Relaxed structures: MgCuPI

In MgCuPI, every Cu atom was replaced by Co, Ni or Zn. Each began in the structure of MgCuPI, and the atoms and the lattice relaxed within its symmetry.

MgCoPI (Pmm2), spin-polarized, unstable to distortion according to a learned potential, relaxed in PBEsol (Quantum ESPRESSO) (doubtful: it relaxed to a cell whose proportions differ from the given one's by over 8%):
{"group": "Pmm2", "cell": {"a": 3.848, "b": 4.252, "c": 5.783}, "sites": [["Co", "1a", 0, 0, 0.4874], ["I", "1b", 0, 0.5, 0.2328], ["Mg", "1d", 0.5, 0.5, 0.8657], ["P", "1c", 0.5, 0, 0.6503]]}

MgCoPI (Pmm2), spin-polarized, unstable to distortion according to a learned potential, relaxed in LDA (CP2K):
{"group": "Pmm2", "cell": {"a": 3.841, "b": 4.215, "c": 5.824}, "sites": [["Co", "1a", 0, 0, 0.4878], ["I", "1b", 0, 0.5, 0.2319], ["Mg", "1d", 0.5, 0.5, 0.8678], ["P", "1c", 0.5, 0, 0.6487]]}

MgNiPI (Pmm2), relaxed in PBEsol (Quantum ESPRESSO):
{"group": "Pmm2", "cell": {"a": 3.718, "b": 4.215, "c": 6.042}, "sites": [["I", "1b", 0, 0.5, 0.2301], ["Mg", "1d", 0.5, 0.5, 0.8729], ["Ni", "1a", 0, 0, 0.4764], ["P", "1c", 0.5, 0, 0.6568]]}

MgNiPI (Pmm2), relaxed in LDA (CP2K):
{"group": "Pmm2", "cell": {"a": 3.715, "b": 4.232, "c": 5.968}, "sites": [["I", "1b", 0, 0.5, 0.2315], ["Mg", "1d", 0.5, 0.5, 0.8691], ["Ni", "1a", 0, 0, 0.4793], ["P", "1c", 0.5, 0, 0.6562]]}

MgZnPI (Pmm2), relaxed in PBEsol (Quantum ESPRESSO):
{"group": "Pmm2", "cell": {"a": 4.103, "b": 4.303, "c": 6.177}, "sites": [["I", "1b", 0, 0.5, 0.19], ["Mg", "1d", 0.5, 0.5, 0.8672], ["P", "1c", 0.5, 0, 0.669], ["Zn", "1a", 0, 0, 0.51]]}

MgZnPI (Pmm2), relaxed in LDA (CP2K):
{"group": "Pmm2", "cell": {"a": 4.082, "b": 4.276, "c": 6.148}, "sites": [["I", "1b", 0, 0.5, 0.1944], ["Mg", "1d", 0.5, 0.5, 0.8685], ["P", "1c", 0.5, 0, 0.6669], ["Zn", "1a", 0, 0, 0.5064]]}
